Relaxed structures from a DFT study of W on Ru's site at the basal ⟨a⟩ edge dislocation in Ru (P63/mmc)

They can include metastable forms and reference structures, such as a clean host or a free molecule. Learned potentials proposed many of the starting structures, and made any amorphous part.

The defect in the dipole's cell (Ru743W), relaxed in PBEsol with the first 502 atoms held:
744
Lattice="41.8698 0 0 0.0729 25.5336 2.3305 0 0 9.3219" pbc="T T T"
Ru 9.901 5.577 0.554
Ru 4.471 1.298 0.74
Ru 15.733 1.311 0.733
Ru 7.262 1.406 0.698
Ru 10.095 1.443 0.69
Ru 12.938 1.419 0.696
Ru 4.173 5.471 0.749
Ru 16.022 5.474 0.738
Ru 7.103 5.578 0.681
Ru 13.245 5.621 0.669
Ru 35.215 0.752 0.82
Ru 37.989 0.869 0.803
Ru 40.768 1.008 0.784
Ru 1.676 1.15 0.764
Ru 18.534 1.159 0.763
Ru 29.698 4.915 0.788
Ru 32.416 4.92 0.789
Ru 26.981 4.971 0.786
Ru 35.134 4.976 0.785
Ru 24.264 5.072 0.781
Ru 37.849 5.077 0.781
Ru 21.541 5.201 0.775
Ru 40.57 5.202 0.775
Ru 1.43 5.335 0.768
Ru 18.815 5.339 0.767
Ru 8.628 3.496 1.405
Ru 11.547 3.532 1.365
Ru 0.19 3.17 1.537
Ru 20.036 3.173 1.536
Ru 2.963 3.311 1.514
Ru 17.249 3.324 1.504
Ru 5.788 3.47 1.456
Ru 14.428 3.473 1.461
Ru 31.063 7.032 1.546
Ru 25.691 7.139 1.548
Ru 28.376 7.061 1.546
Ru 33.751 7.065 1.547
Ru 36.436 7.144 1.549
Ru 36.339 11.405 1.531
Ru 38.963 11.541 1.546
Ru 38.817 15.85 1.534
Ru 31.051 2.791 1.58
Ru 33.801 2.825 1.576
Ru 25.554 2.906 1.566
Ru 36.548 2.911 1.566
Ru 22.799 3.031 1.552
Ru 39.3 3.033 1.553
Ru 23.013 7.254 1.551
Ru 39.115 7.257 1.551
Ru 20.35 7.39 1.56
Ru 41.782 7.389 1.557
Ru 2.553 7.53 1.575
Ru 17.712 7.539 1.58
Ru 5.15 7.698 1.622
Ru 15.136 7.723 1.636
Ru 41.578 11.687 1.561
Ru 2.316 11.837 1.58
Ru 17.971 11.848 1.583
Ru 4.92 11.984 1.602
Ru 15.368 11.998 1.605
Ru 7.533 12.089 1.621
Ru 10.146 12.115 1.636
Ru 12.755 12.094 1.623
Ru 41.43 16 1.55
Ru 2.19 16.139 1.56
Ru 4.835 16.262 1.568
Ru 7.493 16.35 1.574
Ru 15.468 16.273 1.569
Ru 10.153 16.38 1.577
Ru 12.812 16.356 1.575
Ru 7.663 7.888 1.708
Ru 12.62 7.874 1.74
Ru 10.159 7.818 1.769
Ru 11.422 5.6 2.842
Ru 8.68 5.588 2.918
Ru 8.665 1.425 3.028
Ru 11.523 1.447 3.008
Ru 14.332 1.374 3.049
Ru 5.598 5.536 3.048
Ru 36.601 0.806 3.144
Ru 39.378 0.937 3.123
Ru 0.287 1.079 3.105
Ru 19.927 1.083 3.104
Ru 3.072 1.224 3.084
Ru 17.135 1.235 3.081
Ru 5.876 1.366 3.051
Ru 28.34 4.937 3.118
Ru 31.057 4.91 3.119
Ru 33.775 4.941 3.117
Ru 25.622 5.018 3.114
Ru 36.492 5.023 3.114
Ru 22.904 5.135 3.109
Ru 39.209 5.138 3.109
Ru 0.062 5.268 3.103
Ru 20.179 5.269 3.102
Ru 2.804 5.402 3.094
Ru 17.424 5.408 3.087
Ru 14.637 5.551 3.055
Ru 33.728 9.185 3.083
Ru 36.386 9.271 3.089
Ru 39.031 9.393 3.096
Ru 20.483 9.535 3.108
Ru 41.662 9.532 3.106
Ru 2.405 9.682 3.123
Ru 17.877 9.694 3.126
Ru 38.906 13.695 3.076
Ru 41.514 13.845 3.095
Ru 2.259 13.991 3.11
Ru 4.883 14.128 3.126
Ru 15.413 14.139 3.127
Ru 7.516 14.218 3.138
Ru 12.781 14.225 3.141
Ru 10.149 14.255 3.145
Ru 38.666 18.003 3.083
Ru 41.309 18.143 3.099
Ru 2.106 18.274 3.105
Ru 4.784 18.389 3.108
Ru 15.529 18.399 3.109
Ru 7.47 18.469 3.11
Ru 10.157 18.503 3.111
Ru 12.845 18.476 3.11
Ru 38.25 22.219 3.148
Ru 41.029 22.362 3.119
Ru 1.918 22.499 3.104
Ru 4.67 22.621 3.091
Ru 15.664 22.633 3.09
Ru 7.418 22.709 3.08
Ru 10.166 22.745 3.076
Ru 12.916 22.717 3.08
Ru 33.83 0.711 3.159
Ru 4.992 9.849 3.151
Ru 15.295 9.866 3.158
Ru 7.577 9.971 3.202
Ru 10.145 9.992 3.228
Ru 12.716 9.982 3.209
Ru 10.095 3.496 3.707
Ru 12.965 3.523 3.729
Ru 4.374 3.387 3.818
Ru 15.847 3.402 3.819
Ru 7.219 3.535 3.766
Ru 6.004 24.78 3.836
Ru 14.339 24.794 3.835
Ru 8.776 24.852 3.818
Ru 11.563 24.857 3.816
Ru 29.679 2.797 3.911
Ru 32.426 2.8 3.909
Ru 35.174 2.863 3.902
Ru 24.178 2.965 3.89
Ru 37.924 2.969 3.89
Ru 21.42 3.101 3.875
Ru 40.679 3.101 3.876
Ru 1.574 3.241 3.858
Ru 18.645 3.248 3.851
Ru 29.719 7.038 3.877
Ru 32.407 7.041 3.877
Ru 27.032 7.095 3.877
Ru 35.094 7.098 3.878
Ru 24.351 7.192 3.88
Ru 37.776 7.198 3.88
Ru 21.679 7.32 3.885
Ru 40.451 7.322 3.884
Ru 1.236 7.458 3.894
Ru 19.028 7.463 3.896
Ru 3.858 7.61 3.922
Ru 16.419 7.627 3.931
Ru 37.652 11.47 3.869
Ru 40.271 11.614 3.884
Ru 1.012 11.762 3.901
Ru 3.618 11.914 3.922
Ru 16.671 11.926 3.925
Ru 6.225 12.043 3.942
Ru 14.065 12.057 3.946
Ru 40.121 15.926 3.873
Ru 0.873 16.07 3.886
Ru 3.511 16.205 3.895
Ru 16.792 16.215 3.895
Ru 6.163 16.311 3.901
Ru 14.141 16.321 3.902
Ru 8.823 16.374 3.906
Ru 11.482 16.376 3.906
Ru 39.795 20.197 3.889
Ru 0.649 20.329 3.881
Ru 3.369 20.455 3.876
Ru 16.955 20.466 3.876
Ru 6.086 20.557 3.871
Ru 8.803 20.618 3.868
Ru 11.521 20.618 3.868
Ru 14.239 20.567 3.871
Ru 36.747 24.236 3.919
Ru 39.541 24.381 3.892
Ru 0.451 24.524 3.873
Ru 3.228 24.663 3.855
Ru 17.116 24.674 3.852
Ru 6.408 7.809 3.983
Ru 13.884 7.835 4.021
Ru 8.841 12.116 3.961
Ru 11.449 12.112 3.962
Ru 8.9 7.882 4.086
Ru 11.399 7.853 4.086
Ru 10.269 5.571 5.209
Ru 13.051 5.58 5.301
Ru 40.768 1.008 5.445
Ru 1.677 1.151 5.426
Ru 18.533 1.158 5.423
Ru 4.471 1.296 5.399
Ru 15.732 1.314 5.398
Ru 7.263 1.408 5.362
Ru 10.099 1.441 5.35
Ru 12.938 1.415 5.354
Ru 29.699 4.918 5.45
Ru 32.417 4.917 5.449
Ru 26.981 4.971 5.446
Ru 35.133 4.976 5.447
Ru 24.264 5.072 5.442
Ru 37.85 5.078 5.442
Ru 21.542 5.2 5.436
Ru 40.57 5.203 5.437
Ru 1.424 5.335 5.429
Ru 18.805 5.34 5.428
Ru 4.2 5.466 5.408
Ru 16.055 5.485 5.403
Ru 6.974 5.611 5.356
Ru 35.058 9.222 5.416
Ru 37.711 9.328 5.423
Ru 40.349 9.462 5.431
Ru 1.101 9.605 5.444
Ru 19.177 9.613 5.447
Ru 37.604 13.618 5.395
Ru 40.21 13.77 5.416
Ru 0.951 13.918 5.433
Ru 3.57 14.062 5.449
Ru 39.986 18.074 5.423
Ru 0.77 18.21 5.434
Ru 3.444 18.335 5.437
Ru 6.126 18.435 5.439
Ru 14.188 18.442 5.44
Ru 8.813 18.493 5.441
Ru 11.502 18.498 5.441
Ru 0.54 22.431 5.442
Ru 3.295 22.563 5.428
Ru 17.041 22.574 5.428
Ru 6.044 22.671 5.416
Ru 8.793 22.734 5.408
Ru 11.54 22.739 5.406
Ru 14.29 22.681 5.415
Ru 35.215 0.753 5.481
Ru 37.99 0.869 5.463
Ru 3.703 9.761 5.466
Ru 16.585 9.782 5.469
Ru 6.28 9.925 5.505
Ru 14.003 9.938 5.516
Ru 16.725 14.076 5.45
Ru 6.198 14.183 5.463
Ru 8.833 14.246 5.474
Ru 14.098 14.19 5.466
Ru 11.465 14.251 5.474
Ru 39.644 22.291 5.46
Ru 8.864 9.995 5.552
Ru 11.425 9.997 5.553
Ru 8.654 3.524 6.037
Ru 5.778 3.46 6.131
Ru 11.563 3.492 6.06
Ru 14.411 3.491 6.104
Ru 10.173 24.868 6.145
Ru 31.052 2.791 6.241
Ru 33.8 2.825 6.238
Ru 25.555 2.905 6.227
Ru 36.549 2.911 6.227
Ru 22.8 3.03 6.213
Ru 39.301 3.033 6.214
Ru 0.189 3.17 6.199
Ru 20.034 3.174 6.195
Ru 2.968 3.313 6.171
Ru 17.253 3.323 6.17
Ru 31.063 7.032 6.207
Ru 25.691 7.139 6.209
Ru 28.375 7.061 6.207
Ru 33.75 7.065 6.208
Ru 36.436 7.144 6.209
Ru 23.013 7.254 6.212
Ru 39.115 7.258 6.212
Ru 20.35 7.39 6.219
Ru 41.782 7.389 6.219
Ru 2.556 7.528 6.234
Ru 17.717 7.541 6.242
Ru 36.338 11.404 6.192
Ru 38.963 11.541 6.207
Ru 41.578 11.687 6.222
Ru 2.316 11.837 6.241
Ru 17.971 11.849 6.244
Ru 38.818 15.85 6.194
Ru 41.43 15.999 6.211
Ru 2.19 16.139 6.221
Ru 4.835 16.262 6.229
Ru 7.493 16.349 6.235
Ru 15.468 16.273 6.23
Ru 10.152 16.38 6.238
Ru 12.812 16.356 6.235
Ru 38.414 20.13 6.224
Ru 41.158 20.264 6.215
Ru 2.01 20.394 6.209
Ru 4.727 20.509 6.204
Ru 15.597 20.52 6.204
Ru 7.445 20.594 6.2
Ru 10.162 20.626 6.198
Ru 12.879 20.6 6.2
Ru 38.146 24.308 6.234
Ru 40.931 24.453 6.213
Ru 1.84 24.595 6.194
Ru 18.507 24.604 6.193
Ru 4.617 24.726 6.174
Ru 15.727 24.736 6.174
Ru 7.388 24.823 6.159
Ru 12.949 24.831 6.153
Ru 5.148 7.696 6.282
Ru 15.139 7.734 6.302
Ru 4.92 11.984 6.263
Ru 15.369 11.998 6.266
Ru 7.533 12.088 6.28
Ru 10.145 12.115 6.297
Ru 12.755 12.094 6.286
Ru 10.139 7.82 6.431
Ru 7.669 7.877 6.381
Ru 12.633 7.89 6.387
Ru 8.727 5.606 7.514
Ru 11.46 5.591 7.553
Ru 3.073 1.223 7.745
Ru 17.135 1.237 7.741
Ru 5.872 1.363 7.715
Ru 8.673 1.441 7.674
Ru 11.529 1.432 7.689
Ru 14.325 1.382 7.705
Ru 5.578 5.539 7.727
Ru 14.614 5.551 7.693
Ru 33.728 9.184 7.744
Ru 38.906 13.695 7.737
Ru 38.669 18.001 7.742
Ru 7.418 22.709 7.742
Ru 10.167 22.744 7.737
Ru 12.915 22.716 7.74
Ru 33.826 0.711 7.824
Ru 36.601 0.808 7.803
Ru 39.378 0.937 7.785
Ru 0.286 1.079 7.766
Ru 19.926 1.083 7.765
Ru 28.34 4.937 7.779
Ru 31.057 4.91 7.78
Ru 33.775 4.941 7.779
Ru 25.622 5.018 7.775
Ru 36.492 5.023 7.775
Ru 22.904 5.135 7.77
Ru 39.209 5.138 7.77
Ru 0.06 5.268 7.764
Ru 20.178 5.269 7.763
Ru 2.807 5.401 7.752
Ru 17.427 5.41 7.752
Ru 36.386 9.271 7.75
Ru 39.031 9.393 7.757
Ru 20.483 9.535 7.768
Ru 41.662 9.532 7.768
Ru 2.405 9.682 7.783
Ru 17.878 9.694 7.788
Ru 4.992 9.846 7.812
Ru 15.296 9.871 7.82
Ru 41.515 13.844 7.756
Ru 2.259 13.991 7.771
Ru 4.883 14.127 7.786
Ru 15.413 14.14 7.789
Ru 7.516 14.219 7.8
Ru 12.781 14.225 7.801
Ru 10.149 14.255 7.806
Ru 41.309 18.143 7.761
Ru 2.105 18.275 7.767
Ru 4.785 18.389 7.769
Ru 15.53 18.399 7.77
Ru 7.469 18.47 7.771
Ru 10.158 18.503 7.772
Ru 12.845 18.476 7.771
Ru 38.255 22.221 7.804
Ru 41.028 22.362 7.781
Ru 1.919 22.499 7.765
Ru 4.671 22.622 7.751
Ru 15.664 22.633 7.752
Ru 7.572 9.978 7.861
Ru 10.147 9.992 7.889
Ru 12.711 9.979 7.872
Ru 7.233 3.523 8.403
Ru 10.09 3.501 8.373
Ru 12.978 3.547 8.415
Ru 21.419 3.101 8.536
Ru 40.678 3.101 8.538
Ru 1.576 3.241 8.517
Ru 18.647 3.249 8.515
Ru 4.365 3.387 8.488
Ru 15.836 3.402 8.469
Ru 29.719 7.039 8.538
Ru 32.407 7.04 8.538
Ru 27.032 7.094 8.539
Ru 35.094 7.1 8.539
Ru 24.351 7.193 8.541
Ru 37.776 7.197 8.541
Ru 21.679 7.32 8.545
Ru 40.451 7.322 8.545
Ru 37.652 11.469 8.53
Ru 40.271 11.614 8.545
Ru 40.12 15.926 8.534
Ru 0.873 16.071 8.547
Ru 39.789 20.197 8.549
Ru 0.649 20.33 8.542
Ru 3.37 20.455 8.537
Ru 16.956 20.466 8.537
Ru 6.086 20.557 8.532
Ru 8.803 20.615 8.529
Ru 11.521 20.622 8.529
Ru 14.238 20.566 8.532
Ru 0.45 24.524 8.534
Ru 3.229 24.663 8.515
Ru 17.116 24.675 8.513
Ru 6.003 24.781 8.498
Ru 8.778 24.85 8.479
Ru 14.338 24.793 8.495
Ru 11.565 24.858 8.479
Ru 29.678 2.797 8.571
Ru 32.425 2.8 8.572
Ru 35.175 2.863 8.563
Ru 24.178 2.964 8.551
Ru 37.923 2.969 8.551
Ru 1.237 7.458 8.554
Ru 19.03 7.463 8.559
Ru 3.858 7.607 8.583
Ru 16.42 7.631 8.595
Ru 1.012 11.762 8.562
Ru 3.618 11.912 8.583
Ru 16.671 11.928 8.587
Ru 6.224 12.047 8.604
Ru 8.841 12.112 8.62
Ru 11.449 12.118 8.625
Ru 14.064 12.053 8.607
Ru 3.511 16.204 8.556
Ru 16.792 16.216 8.557
Ru 6.163 16.312 8.562
Ru 14.141 16.32 8.564
Ru 8.823 16.373 8.567
Ru 11.483 16.377 8.567
Ru 36.747 24.234 8.578
Ru 39.541 24.382 8.554
Ru 6.411 7.811 8.66
Ru 13.888 7.837 8.66
Ru 8.905 7.877 8.739
Ru 11.405 7.865 8.753
Ru 35.058 9.221 10.077
Ru 37.71 9.328 10.084
Ru 40.349 9.461 10.092
Ru 1.102 9.605 10.105
Ru 19.177 9.613 10.107
Ru 3.701 9.763 10.126
Ru 16.581 9.779 10.133
Ru 37.604 13.62 10.057
Ru 40.21 13.77 10.077
Ru 0.951 13.918 10.094
Ru 3.57 14.063 10.11
Ru 16.725 14.075 10.112
Ru 6.198 14.181 10.124
Ru 8.833 14.248 10.134
Ru 11.465 14.249 10.136
Ru 14.098 14.192 10.126
Ru 39.985 18.074 10.086
Ru 0.77 18.21 10.094
Ru 3.444 18.335 10.098
Ru 6.126 18.434 10.101
Ru 14.188 18.444 10.101
Ru 8.813 18.495 10.102
Ru 11.502 18.497 10.102
Ru 39.642 22.291 10.123
Ru 0.54 22.431 10.102
Ru 3.295 22.563 10.089
Ru 17.041 22.575 10.089
Ru 6.044 22.671 10.077
Ru 8.793 22.735 10.068
Ru 11.541 22.739 10.069
Ru 14.289 22.68 10.076
Ru 6.283 9.923 10.167
Ru 14.004 9.938 10.177
Ru 8.863 10.001 10.21
Ru 11.424 9.991 10.218
Ru 4.617 24.724 10.837
Ru 15.725 24.739 10.833
Ru 7.392 24.823 10.816
Ru 12.953 24.833 10.817
Ru 10.167 24.869 10.807
Ru 38.411 20.131 10.888
Ru 41.159 20.264 10.876
Ru 2.01 20.394 10.87
Ru 4.728 20.509 10.865
Ru 15.597 20.52 10.865
Ru 7.445 20.593 10.861
Ru 10.162 20.626 10.859
Ru 12.88 20.6 10.861
Ru 38.145 24.309 10.896
Ru 40.932 24.453 10.874
Ru 1.84 24.595 10.855
Ru 18.506 24.604 10.854
Ru 26.878 0.749 0.822
Ru 29.652 0.679 0.839
Ru 32.44 0.683 0.839
Ru 24.099 0.868 0.804
Ru 21.317 1.01 0.784
Ru 31.082 15.542 1.427
Ru 28.441 11.308 1.517
Ru 31.075 11.279 1.512
Ru 33.707 11.314 1.518
Ru 25.809 11.399 1.529
Ru 23.187 11.536 1.546
Ru 28.522 15.54 1.455
Ru 33.656 15.554 1.456
Ru 25.93 15.675 1.501
Ru 36.234 15.683 1.504
Ru 23.346 15.844 1.533
Ru 28.303 2.822 1.577
Ru 20.576 11.691 1.563
Ru 20.737 16.004 1.552
Ru 18.112 16.149 1.561
Ru 32.423 19.923 1.828
Ru 31.091 17.718 2.881
Ru 33.56 17.657 2.93
Ru 28.466 13.432 3.038
Ru 31.08 13.417 3.02
Ru 33.69 13.445 3.037
Ru 28.591 17.636 2.957
Ru 36.078 17.833 3.033
Ru 25.489 0.805 3.143
Ru 22.709 0.938 3.125
Ru 28.409 9.18 3.083
Ru 31.069 9.154 3.079
Ru 25.753 9.264 3.088
Ru 23.109 9.389 3.096
Ru 25.857 13.53 3.058
Ru 36.303 13.547 3.054
Ru 23.253 13.69 3.076
Ru 20.647 13.848 3.095
Ru 18.035 14.001 3.112
Ru 26.071 17.802 3.056
Ru 23.503 17.998 3.082
Ru 20.868 18.149 3.101
Ru 18.207 18.284 3.107
Ru 23.956 22.222 3.147
Ru 21.182 22.366 3.123
Ru 18.417 22.508 3.105
Ru 28.268 0.709 3.165
Ru 31.045 0.668 3.171
Ru 26.807 22.065 3.221
Ru 35.434 22.07 3.188
Ru 29.64 22.044 3.259
Ru 32.562 22.009 3.284
Ru 29.759 11.283 3.845
Ru 32.39 11.288 3.844
Ru 29.803 15.527 3.769
Ru 32.361 15.54 3.762
Ru 27.222 15.605 3.802
Ru 34.945 15.605 3.811
Ru 26.928 2.86 3.902
Ru 35.024 11.349 3.854
Ru 27.124 11.351 3.852
Ru 24.495 11.462 3.87
Ru 21.881 11.614 3.885
Ru 19.273 11.769 3.904
Ru 24.639 15.756 3.852
Ru 37.521 15.769 3.851
Ru 22.047 15.925 3.874
Ru 19.427 16.078 3.888
Ru 25.16 20.065 3.915
Ru 37.017 20.067 3.911
Ru 22.41 20.201 3.892
Ru 19.676 20.339 3.883
Ru 25.479 24.231 3.92
Ru 22.68 24.383 3.896
Ru 19.897 24.53 3.872
Ru 34.242 19.917 3.965
Ru 28.14 19.959 4.016
Ru 28.277 24.129 3.965
Ru 31.115 24.093 3.967
Ru 33.953 24.125 3.957
Ru 30.923 19.965 4.102
Ru 29.843 17.673 5.236
Ru 32.342 17.657 5.226
Ru 27.349 17.707 5.299
Ru 34.826 17.716 5.333
Ru 21.316 1.011 5.445
Ru 27.08 9.216 5.415
Ru 29.739 9.16 5.412
Ru 32.399 9.16 5.411
Ru 24.429 9.324 5.422
Ru 21.794 9.461 5.431
Ru 29.776 13.42 5.357
Ru 32.383 13.417 5.355
Ru 27.158 13.481 5.373
Ru 34.999 13.489 5.375
Ru 24.552 13.614 5.396
Ru 21.95 13.771 5.417
Ru 19.342 13.925 5.435
Ru 24.802 17.919 5.389
Ru 37.368 17.92 5.393
Ru 22.19 18.077 5.425
Ru 19.54 18.218 5.435
Ru 16.869 18.345 5.439
Ru 19.796 22.438 5.443
Ru 26.877 0.747 5.482
Ru 29.655 0.682 5.501
Ru 32.443 0.682 5.5
Ru 24.1 0.868 5.465
Ru 25.361 22.144 5.498
Ru 36.841 22.144 5.501
Ru 22.569 22.293 5.467
Ru 28.243 22.017 5.591
Ru 31.111 22.04 5.607
Ru 33.99 21.994 5.555
Ru 28.511 15.547 6.108
Ru 31.085 15.542 6.091
Ru 33.65 15.561 6.112
Ru 28.303 2.821 6.237
Ru 28.442 11.309 6.176
Ru 31.075 11.279 6.173
Ru 33.707 11.316 6.179
Ru 25.809 11.397 6.191
Ru 23.187 11.539 6.207
Ru 20.576 11.691 6.225
Ru 25.93 15.671 6.165
Ru 36.234 15.68 6.166
Ru 23.346 15.847 6.195
Ru 20.739 16.005 6.212
Ru 18.112 16.149 6.223
Ru 23.788 20.133 6.234
Ru 21.036 20.27 6.217
Ru 18.314 20.404 6.21
Ru 24.078 24.309 6.237
Ru 21.288 24.457 6.214
Ru 26.566 19.993 6.259
Ru 35.616 19.996 6.272
Ru 29.692 24.093 6.308
Ru 32.548 24.108 6.289
Ru 26.88 24.169 6.267
Ru 35.339 24.165 6.268
Ru 32.495 19.944 6.414
Ru 29.769 19.932 6.486
Ru 28.625 17.652 7.547
Ru 31.079 17.73 7.541
Ru 33.57 17.643 7.602
Ru 28.41 9.18 7.744
Ru 31.068 9.156 7.741
Ru 25.752 9.265 7.75
Ru 28.472 13.429 7.696
Ru 31.078 13.422 7.682
Ru 33.69 13.445 7.696
Ru 25.855 13.539 7.717
Ru 36.303 13.546 7.715
Ru 23.254 13.694 7.737
Ru 26.089 17.826 7.687
Ru 36.078 17.83 7.692
Ru 23.51 18.003 7.741
Ru 28.263 0.706 7.821
Ru 31.05 0.667 7.833
Ru 25.49 0.803 7.807
Ru 22.708 0.938 7.785
Ru 23.109 9.389 7.757
Ru 20.648 13.849 7.757
Ru 18.035 14.001 7.773
Ru 20.87 18.149 7.759
Ru 18.207 18.284 7.768
Ru 23.964 22.22 7.814
Ru 21.179 22.367 7.782
Ru 18.418 22.508 7.766
Ru 32.583 22.04 7.915
Ru 26.766 22.077 7.852
Ru 35.428 22.061 7.863
Ru 29.681 22.015 7.952
Ru 29.799 15.546 8.423
Ru 32.363 15.534 8.431
Ru 27.124 11.348 8.514
Ru 29.758 11.289 8.503
Ru 32.389 11.286 8.505
Ru 35.023 11.351 8.515
Ru 24.497 11.468 8.529
Ru 21.881 11.614 8.546
Ru 27.222 15.608 8.471
Ru 34.943 15.606 8.47
Ru 24.647 15.767 8.511
Ru 37.523 15.767 8.513
Ru 22.047 15.927 8.535
Ru 19.429 16.077 8.548
Ru 19.676 20.338 8.544
Ru 19.897 24.53 8.534
Ru 26.929 2.859 8.563
Ru 19.273 11.769 8.564
Ru 27.99 19.94 8.607
Ru 34.111 19.952 8.637
Ru 25.19 20.072 8.581
Ru 37.043 20.061 8.57
Ru 22.404 20.201 8.553
Ru 28.276 24.122 8.618
Ru 31.122 24.096 8.631
Ru 33.954 24.126 8.622
Ru 25.478 24.237 8.584
Ru 22.68 24.383 8.554
Ru 31.3 19.963 8.769
Ru 29.849 17.666 9.864
Ru 32.346 17.666 9.905
Ru 29.778 13.407 10.01
Ru 32.385 13.422 10.019
Ru 27.16 13.496 10.036
Ru 35 13.485 10.036
Ru 34.821 17.714 9.974
W 27.363 17.788 9.985
Ru 24.8 17.913 10.048
Ru 27.08 9.226 10.076
Ru 29.739 9.159 10.071
Ru 32.399 9.161 10.073
Ru 24.429 9.323 10.082
Ru 21.794 9.461 10.093
Ru 24.553 13.609 10.053
Ru 21.949 13.77 10.077
Ru 19.342 13.926 10.096
Ru 37.37 17.923 10.056
Ru 22.186 18.077 10.084
Ru 19.544 18.218 10.096
Ru 16.868 18.345 10.099
Ru 22.564 22.294 10.124
Ru 19.797 22.438 10.105
Ru 28.224 21.999 10.218
Ru 33.974 22.004 10.24
Ru 36.85 22.144 10.154
Ru 25.365 22.152 10.162
Ru 31.11 22.035 10.273
Ru 35.639 19.99 10.914
Ru 23.784 20.134 10.89
Ru 21.037 20.27 10.879
Ru 18.314 20.403 10.87
Ru 26.887 24.162 10.934
Ru 35.342 24.167 10.926
Ru 24.074 24.309 10.899
Ru 21.289 24.457 10.875
Ru 26.581 20.015 10.962
Ru 29.68 24.107 10.951
Ru 32.54 24.09 10.967
Ru 29.692 19.944 11.085
